Relaxed structures from a DFT study of interstitial Mo at the Lomer edge dislocation in Si (Fd-3m)

They can include metastable forms and reference structures, such as a clean host or a free molecule. Learned potentials proposed many of the starting structures, and made any amorphous part.

The defect in the dipole's cell (MoSi560, charge +2, net moment 0.2 μB), relaxed in r2SCAN:
561
Lattice="19.118 -19.3038 -1.9265 19.1181 19.3038 1.9234 0 0 15.3992" pbc="T T T"
Si 21.293 -15.765 0.033
Si 19.666 -11.689 0.005
Si 23.493 -11.707 0.003
Si 12.166 -11.562 -0.012
Si 15.922 -11.646 -0.005
Si 25.469 -10.359 0
Si 10.226 -10.299 -0.006
Si 14.072 -10.272 -0.004
Si 17.809 -10.284 -0.002
Si 21.584 -10.306 0.001
Si 8.265 -6.467 -0.001
Si 12.109 -6.456 -0.001
Si 15.826 -6.287 -0.001
Si 19.538 -6.172 -0.002
Si 23.405 -6.155 -0.002
Si 27.345 -6.057 -0.002
Si 31.242 -6.096 -0.002
Si 10.184 -5.228 0
Si 6.477 -5.017 0
Si 13.895 -5.005 0
Si 17.585 -4.796 -0.001
Si 21.407 -4.791 -0.002
Si 33.283 -4.811 -0.003
Si 25.298 -4.74 -0.002
Si 29.298 -4.611 -0.002
Si 8.972 -1.232 -0.001
Si 11.361 -1.227 0.001
Si 34.559 -1.003 -0.004
Si 32.074 -0.861 -0.003
Si 14.979 -0.755 -0.001
Si 5.335 -0.741 0
Si 18.868 -0.699 -0.001
Si 22.767 -0.663 -0.002
Si 1.342 -0.611 0
Si 26.741 -0.556 -0.003
Si 19.29 -17.076 0.075
Si 17.491 -15.648 0.08
Si 18.841 -18.564 1.895
Si 23.439 -13.094 1.939
Si 15.877 -12.921 1.942
Si 10.207 -9.012 1.918
Si 14.058 -8.989 1.922
Si 17.796 -8.953 1.925
Si 29.307 -8.958 1.926
Si 21.57 -8.925 1.927
Si 25.458 -8.931 1.927
Si 8.27 -7.747 1.922
Si 12.132 -7.733 1.922
Si 15.903 -7.599 1.924
Si 23.488 -7.551 1.925
Si 19.643 -7.536 1.924
Si 27.382 -7.496 1.927
Si 10.17 -3.981 1.923
Si 6.549 -3.708 1.921
Si 13.79 -3.703 1.921
Si 17.387 -3.441 1.922
Si 21.225 -3.42 1.921
Si 25.171 -3.344 1.922
Si 29.27 -3.173 1.943
Si 8.478 -2.467 1.924
Si 11.862 -2.465 1.922
Si 4.938 -2.089 1.92
Si 15.399 -2.085 1.924
Si 19.209 -2.041 1.924
Si 23.076 -2.016 1.924
Si 27.07 -1.912 1.928
Si 7.936 1.896 1.923
Si 12.456 1.896 1.925
Si 3.942 2.041 1.927
Si 16.471 2.021 1.925
Si 20.349 2.052 1.923
Si 24.17 2.092 1.921
Si 27.738 2.453 1.902
Si 10.198 3.105 1.923
Si 14.36 3.336 1.925
Si 6.051 3.351 1.924
Si 18.324 3.429 1.925
Si 22.173 3.453 1.924
Si 25.793 3.698 1.911
Si 29.45 3.952 1.904
Si 8.264 7.473 1.925
Si 12.139 7.464 1.924
Si 16.052 7.554 1.925
Si 19.899 7.553 1.924
Si 23.634 7.619 1.922
Si 27.411 7.739 1.918
Si 10.199 8.904 1.925
Si 14.065 8.911 1.924
Si 17.969 8.942 1.925
Si 21.738 8.982 1.924
Si 25.482 9.005 1.921
Si 23.663 13.006 1.924
Si 16.083 13.103 1.924
Si 19.95 13.118 1.924
Si 18.062 14.488 1.923
Si 21.898 14.498 1.924
Si 17.658 -14.362 1.999
Si 21.45 -14.43 1.959
Si 19.604 -13.022 1.952
Si 33.33 -3.516 2.009
Si 35.294 -2.117 1.965
Si 31.482 -2.022 1.975
Si 34.78 2.128 1.983
Si 31.131 2.402 1.98
Si 33.028 3.724 1.962
Si 19.204 -17.24 3.84
Si 21.227 -15.849 3.846
Si 12.16 -11.562 3.84
Si 10.221 -10.299 3.841
Si 8.266 -6.471 3.847
Si 12.106 -6.455 3.845
Si 15.824 -6.284 3.846
Si 19.539 -6.167 3.846
Si 23.409 -6.148 3.847
Si 10.183 -5.226 3.847
Si 6.478 -5.018 3.845
Si 13.893 -5.003 3.847
Si 17.584 -4.793 3.847
Si 21.409 -4.787 3.847
Si 25.302 -4.735 3.849
Si 8.99 -1.238 3.849
Si 11.373 -1.235 3.849
Si 5.392 -0.762 3.845
Si 14.978 -0.756 3.849
Si 1.516 -0.696 3.84
Si 18.862 -0.701 3.848
Si 22.747 -0.664 3.848
Si 35.874 -0.688 3.818
Si 26.692 -0.555 3.849
Si 31.983 -0.603 3.841
Si 7.531 0.548 3.847
Si 12.843 0.547 3.849
Si 3.59 0.678 3.845
Si 16.798 0.67 3.85
Si 20.686 0.711 3.85
Si 24.566 0.761 3.85
Si 34.108 0.774 3.843
Si 28.161 1.228 3.848
Si 10.202 4.563 3.849
Si 18.136 4.799 3.849
Si 21.962 4.808 3.847
Si 25.656 5.008 3.835
Si 29.374 5.211 3.83
Si 12.167 6.019 3.849
Si 16.129 6.154 3.85
Si 20.005 6.185 3.849
Si 23.722 6.299 3.842
Si 27.447 6.453 3.836
Si 31.286 6.46 3.831
Si 17.96 10.333 3.849
Si 21.725 10.323 3.847
Si 25.462 10.294 3.845
Si 19.871 11.743 3.846
Si 23.613 11.685 3.845
Si 18.167 15.919 3.801
Si 22.041 15.883 3.829
Si 20.205 17.294 3.828
Si 17.417 -15.81 3.85
Si 19.667 -11.678 3.872
Si 23.494 -11.704 3.861
Si 15.911 -11.627 3.869
Si 25.471 -10.358 3.856
Si 14.059 -10.262 3.854
Si 17.807 -10.278 3.856
Si 21.587 -10.301 3.86
Si 27.346 -6.057 3.857
Si 31.231 -6.116 3.878
Si 33.277 -4.862 3.917
Si 29.299 -4.617 3.868
Si 30.538 1.181 3.875
Si 6.182 4.746 3.852
Si 14.233 4.731 3.85
Si 33.108 5.039 3.875
Si 8.243 6.028 3.85
Si 14.057 10.339 3.852
Si 16.031 11.706 3.852
Si 12.119 11.775 3.856
Si 18.061 14.527 5.748
Si 18.845 -18.582 5.772
Si 17.605 -14.458 5.772
Si 21.406 -14.482 5.772
Si 19.558 -13.075 5.772
Si 23.409 -13.124 5.772
Si 15.849 -12.97 5.772
Si 10.209 -9.02 5.772
Si 14.048 -8.974 5.772
Si 29.305 -8.966 5.784
Si 17.797 -8.937 5.772
Si 21.578 -8.908 5.773
Si 25.463 -8.925 5.776
Si 8.273 -7.752 5.772
Si 12.123 -7.723 5.773
Si 15.899 -7.592 5.773
Si 19.646 -7.526 5.773
Si 23.496 -7.541 5.774
Si 27.386 -7.495 5.78
Si 10.186 -3.986 5.774
Si 6.575 -3.719 5.774
Si 13.798 -3.706 5.773
Si 17.391 -3.441 5.773
Si 21.228 -3.42 5.772
Si 33.459 -3.385 5.778
Si 25.181 -3.338 5.773
Si 29.322 -3.132 5.775
Si 8.497 -2.472 5.774
Si 11.874 -2.468 5.774
Si 4.976 -2.096 5.772
Si 15.403 -2.085 5.774
Si 19.211 -2.04 5.774
Si 23.078 -2.013 5.774
Si 35.557 -2.034 5.764
Si 27.082 -1.9 5.775
Si 31.582 -1.926 5.78
Si 7.935 1.894 5.773
Si 12.453 1.894 5.774
Si 3.937 2.025 5.773
Si 16.464 2.02 5.774
Si 20.332 2.052 5.773
Si 24.136 2.095 5.773
Si 34.557 2.107 5.772
Si 27.657 2.472 5.767
Si 31.036 2.461 5.772
Si 10.195 3.103 5.774
Si 6.043 3.344 5.773
Si 14.355 3.335 5.775
Si 18.314 3.431 5.775
Si 22.151 3.455 5.775
Si 25.737 3.719 5.77
Si 32.953 3.713 5.781
Si 29.352 3.981 5.767
Si 8.264 7.471 5.777
Si 12.139 7.463 5.776
Si 16.053 7.554 5.775
Si 19.899 7.553 5.773
Si 23.634 7.616 5.768
Si 27.41 7.733 5.764
Si 10.199 8.902 5.778
Si 14.066 8.909 5.777
Si 17.97 8.941 5.774
Si 21.74 8.981 5.77
Si 25.482 9.002 5.768
Si 23.66 13.01 5.764
Si 16.102 13.099 5.783
Si 19.942 13.134 5.755
Si 21.897 14.51 5.758
Si 19.204 -17.24 7.703
Si 17.418 -15.81 7.693
Si 21.227 -15.849 7.697
Si 19.665 -11.678 7.673
Si 23.491 -11.707 7.683
Si 12.158 -11.56 7.704
Si 15.91 -11.627 7.675
Si 25.467 -10.363 7.691
Si 10.219 -10.296 7.706
Si 14.058 -10.261 7.692
Si 17.806 -10.277 7.689
Si 21.585 -10.301 7.685
Si 8.274 -6.475 7.699
Si 12.111 -6.456 7.702
Si 15.827 -6.284 7.699
Si 19.541 -6.166 7.699
Si 23.414 -6.147 7.699
Si 31.274 -6.071 7.697
Si 27.361 -6.044 7.698
Si 10.189 -5.228 7.702
Si 6.489 -5.023 7.699
Si 13.897 -5.004 7.7
Si 17.587 -4.793 7.699
Si 21.412 -4.787 7.699
Si 33.338 -4.778 7.697
Si 25.309 -4.733 7.698
Si 29.324 -4.593 7.698
Si 8.995 -1.239 7.699
Si 11.377 -1.237 7.7
Si 5.401 -0.764 7.699
Si 14.978 -0.757 7.699
Si 1.531 -0.704 7.699
Si 18.86 -0.701 7.699
Si 22.744 -0.662 7.698
Si 35.906 -0.678 7.695
Si 31.984 -0.561 7.697
Si 26.691 -0.548 7.697
Si 7.536 0.547 7.699
Si 12.844 0.546 7.7
Si 3.596 0.672 7.699
Si 16.797 0.67 7.7
Si 20.682 0.712 7.699
Si 24.561 0.765 7.699
Si 34.114 0.766 7.695
Si 28.151 1.241 7.696
Si 30.532 1.232 7.697
Si 10.198 4.56 7.699
Si 6.171 4.738 7.698
Si 14.231 4.729 7.7
Si 18.132 4.799 7.7
Si 21.953 4.81 7.699
Si 25.635 5.021 7.698
Si 33.046 5.036 7.694
Si 29.343 5.229 7.696
Si 8.235 6.021 7.698
Si 12.164 6.016 7.699
Si 16.127 6.153 7.7
Si 20 6.187 7.7
Si 23.706 6.311 7.701
Si 27.423 6.468 7.698
Si 31.258 6.475 7.696
Si 14.064 10.339 7.703
Si 17.97 10.328 7.701
Si 21.725 10.327 7.691
Si 25.463 10.291 7.694
Si 16.047 11.701 7.705
Si 23.615 11.687 7.691
Si 12.117 11.762 7.72
Si 19.872 11.752 7.687
Si 18.281 15.864 7.694
Si 22.103 15.852 7.694
Si 20.291 17.26 7.692
Si 17.657 -14.362 9.545
Si 18.842 -18.563 9.65
Si 21.449 -14.431 9.585
Si 23.437 -13.096 9.606
Si 19.602 -13.023 9.592
Si 15.876 -12.921 9.602
Si 10.206 -9.011 9.629
Si 14.058 -8.989 9.624
Si 17.795 -8.953 9.62
Si 29.303 -8.967 9.61
Si 21.569 -8.925 9.617
Si 25.457 -8.934 9.616
Si 8.27 -7.745 9.63
Si 12.132 -7.732 9.626
Si 15.902 -7.598 9.624
Si 23.488 -7.551 9.619
Si 19.643 -7.535 9.621
Si 27.381 -7.5 9.614
Si 10.185 -3.984 9.626
Si 6.575 -3.719 9.625
Si 13.798 -3.705 9.625
Si 17.391 -3.441 9.623
Si 21.229 -3.419 9.623
Si 33.459 -3.385 9.616
Si 25.181 -3.338 9.622
Si 29.322 -3.132 9.62
Si 8.496 -2.471 9.625
Si 11.874 -2.467 9.627
Si 4.975 -2.096 9.626
Si 15.404 -2.085 9.625
Si 19.212 -2.04 9.625
Si 23.079 -2.013 9.623
Si 35.557 -2.032 9.628
Si 27.082 -1.9 9.62
Si 31.581 -1.926 9.614
Si 7.935 1.893 9.625
Si 12.453 1.894 9.625
Si 3.936 2.025 9.624
Si 16.464 2.02 9.625
Si 20.332 2.052 9.625
Si 24.136 2.095 9.624
Si 34.557 2.106 9.619
Si 27.658 2.472 9.625
Si 31.037 2.461 9.622
Si 10.195 3.102 9.625
Si 6.043 3.344 9.624
Si 14.355 3.335 9.626
Si 18.314 3.43 9.626
Si 22.15 3.456 9.625
Si 25.737 3.719 9.626
Si 32.953 3.713 9.606
Si 29.352 3.981 9.626
Si 8.257 7.462 9.622
Si 12.139 7.459 9.624
Si 16.056 7.552 9.625
Si 19.903 7.552 9.626
Si 23.63 7.624 9.628
Si 27.406 7.738 9.63
Si 10.191 8.887 9.623
Si 14.069 8.905 9.624
Si 17.976 8.938 9.625
Si 21.735 8.993 9.627
Si 25.478 9.01 9.628
Si 23.677 12.997 9.623
Si 16.118 13.111 9.624
Si 19.973 13.108 9.623
Si 18.105 14.492 9.623
Si 21.92 14.493 9.623
Si 19.291 -17.075 11.468
Si 21.294 -15.765 11.511
Si 17.491 -15.649 11.465
Si 19.665 -11.689 11.539
Si 23.492 -11.708 11.541
Si 15.921 -11.646 11.55
Si 25.469 -10.361 11.544
Si 17.809 -10.285 11.547
Si 21.584 -10.307 11.543
Si 15.826 -6.286 11.549
Si 19.539 -6.171 11.546
Si 23.407 -6.154 11.545
Si 27.343 -6.06 11.537
Si 31.23 -6.116 11.516
Si 33.276 -4.862 11.478
Si 17.586 -4.795 11.548
Si 21.408 -4.79 11.547
Si 25.3 -4.738 11.544
Si 29.297 -4.619 11.526
Si 14.978 -0.756 11.549
Si 18.862 -0.701 11.549
Si 22.747 -0.664 11.549
Si 26.692 -0.554 11.546
Si 20.686 0.711 11.55
Si 24.566 0.761 11.548
Si 34.107 0.775 11.548
Si 28.162 1.228 11.545
Si 30.539 1.182 11.519
Si 10.202 4.56 11.549
Si 6.179 4.743 11.546
Si 33.108 5.04 11.511
Si 8.241 6.023 11.549
Si 12.167 6.016 11.55
Si 14.063 10.34 11.545
Si 17.969 10.329 11.548
Si 16.046 11.701 11.542
Si 12.115 11.762 11.528
Si 12.166 -11.563 11.557
Si 10.226 -10.298 11.553
Si 14.071 -10.272 11.55
Si 8.264 -6.465 11.553
Si 12.11 -6.456 11.55
Si 10.185 -5.227 11.552
Si 6.476 -5.014 11.555
Si 13.895 -5.004 11.551
Si 8.99 -1.237 11.551
Si 11.373 -1.235 11.551
Si 5.392 -0.762 11.553
Si 1.516 -0.696 11.557
Si 35.874 -0.686 11.573
Si 31.983 -0.603 11.553
Si 7.531 0.549 11.552
Si 12.843 0.547 11.55
Si 3.589 0.678 11.553
Si 16.798 0.67 11.55
Si 14.234 4.73 11.55
Si 18.137 4.798 11.551
Si 21.963 4.809 11.552
Si 25.655 5.01 11.558
Si 29.372 5.213 11.561
Si 16.131 6.152 11.55
Si 20.006 6.186 11.552
Si 23.72 6.303 11.554
Si 27.445 6.456 11.557
Si 31.285 6.461 11.56
Si 21.723 10.331 11.557
Si 25.46 10.299 11.554
Si 23.611 11.692 11.557
Si 19.869 11.755 11.561
Si 18.281 15.865 11.552
Si 22.102 15.852 11.552
Si 20.291 17.261 11.552
Si 33.33 -3.517 13.385
Si 35.293 -2.116 13.426
Si 31.481 -2.022 13.419
Si 34.777 2.131 13.408
Si 31.131 2.405 13.413
Si 33.027 3.729 13.426
Si 18.859 -18.197 13.471
Si 17.662 -14.409 13.472
Si 21.444 -14.441 13.472
Si 23.434 -13.098 13.472
Si 15.883 -12.967 13.472
Si 19.594 -13.039 13.472
Si 10.207 -9.01 13.473
Si 14.06 -8.986 13.472
Si 17.8 -8.952 13.472
Si 29.306 -8.959 13.469
Si 21.571 -8.925 13.471
Si 25.458 -8.932 13.471
Si 8.27 -7.746 13.475
Si 12.133 -7.731 13.474
Si 15.906 -7.598 13.473
Si 23.488 -7.551 13.471
Si 19.645 -7.535 13.472
Si 27.382 -7.496 13.469
Si 10.172 -3.981 13.476
Si 6.549 -3.706 13.479
Si 13.79 -3.704 13.476
Si 17.387 -3.443 13.473
Si 21.224 -3.423 13.473
Si 25.169 -3.346 13.471
Si 29.269 -3.175 13.451
Si 8.479 -2.468 13.475
Si 11.863 -2.465 13.479
Si 4.937 -2.087 13.479
Si 15.399 -2.086 13.474
Si 19.209 -2.042 13.474
Si 23.075 -2.018 13.472
Si 27.069 -1.914 13.466
Si 7.936 1.896 13.475
Si 12.456 1.895 13.475
Si 3.941 2.04 13.471
Si 16.471 2.021 13.475
Si 20.349 2.052 13.475
Si 24.171 2.093 13.476
Si 27.738 2.455 13.489
Si 10.198 3.104 13.476
Si 6.05 3.35 13.474
Si 14.36 3.336 13.475
Si 18.325 3.43 13.476
Si 22.174 3.453 13.476
Si 25.793 3.701 13.483
Si 29.45 3.955 13.487
Si 8.264 7.471 13.471
Si 12.139 7.463 13.472
Si 16.054 7.554 13.474
Si 19.9 7.553 13.476
Si 23.634 7.62 13.476
Si 27.411 7.74 13.476
Si 10.199 8.902 13.47
Si 14.066 8.909 13.471
Si 17.971 8.942 13.475
Si 21.739 8.983 13.477
Si 25.481 9.006 13.476
Si 23.658 13.014 13.484
Si 16.101 13.1 13.464
Si 19.941 13.136 13.492
Si 18.06 14.528 13.498
Si 21.895 14.513 13.489
Si 12.842 0.547 15.399
Si 7.505 0.554 15.399
Si 3.516 0.705 15.399
Si 16.801 0.67 15.4
Si 20.697 0.71 15.399
Si 24.596 0.759 15.398
Si 30.749 1.127 15.396
Si 35.524 1.061 15.396
Si 28.275 1.19 15.394
Mo 33.026 2.25 15.395
Si 10.203 4.564 15.399
Si 6.182 4.747 15.398
Si 14.234 4.731 15.399
Si 18.137 4.799 15.4
Si 21.963 4.808 15.399
Si 25.653 5.011 15.397
Si 33.099 5.014 15.393
Si 29.369 5.217 15.396
Si 8.244 6.03 15.398
Si 12.168 6.02 15.399
Si 16.13 6.154 15.399
Si 20.005 6.185 15.4
Si 23.719 6.302 15.399
Si 31.285 6.445 15.396
Si 27.441 6.454 15.397
Si 14.057 10.34 15.396
Si 17.96 10.333 15.399
Si 21.724 10.324 15.4
Si 25.462 10.296 15.398
Si 16.031 11.706 15.395
Si 19.87 11.744 15.401
Si 23.613 11.686 15.401
Si 12.119 11.775 15.391
Si 18.166 15.92 15.446
Si 22.041 15.885 15.418
Si 20.205 17.295 15.417
